Relaxed crystal structures

Rb5LiO2S (P4/mmm), relaxed in r2SCAN+rVV10:
{"group": "P4/mmm", "cell": {"a": 5.374, "c": 9.238}, "sites": [["Rb", "1a", 0, 0, 0], ["Rb", "4i", 0, 0.5, 0.2444], ["Li", "1b", 0, 0, 0.5], ["O", "2g", 0, 0, 0.3092], ["S", "1c", 0.5, 0.5, 0]]}

Rb2Se (P-62m), relaxed in r2SCAN+rVV10:
{"group": "P-62m", "cell": {"a": 8.763, "c": 5.109}, "sites": [["Rb", "3f", 0.2553, 0, 0], ["Rb", "3g", 0.5816, 0, 0.5], ["Se", "1b", 0, 0, 0.5], ["Se", "2c", "1/3", "2/3", 0]]}
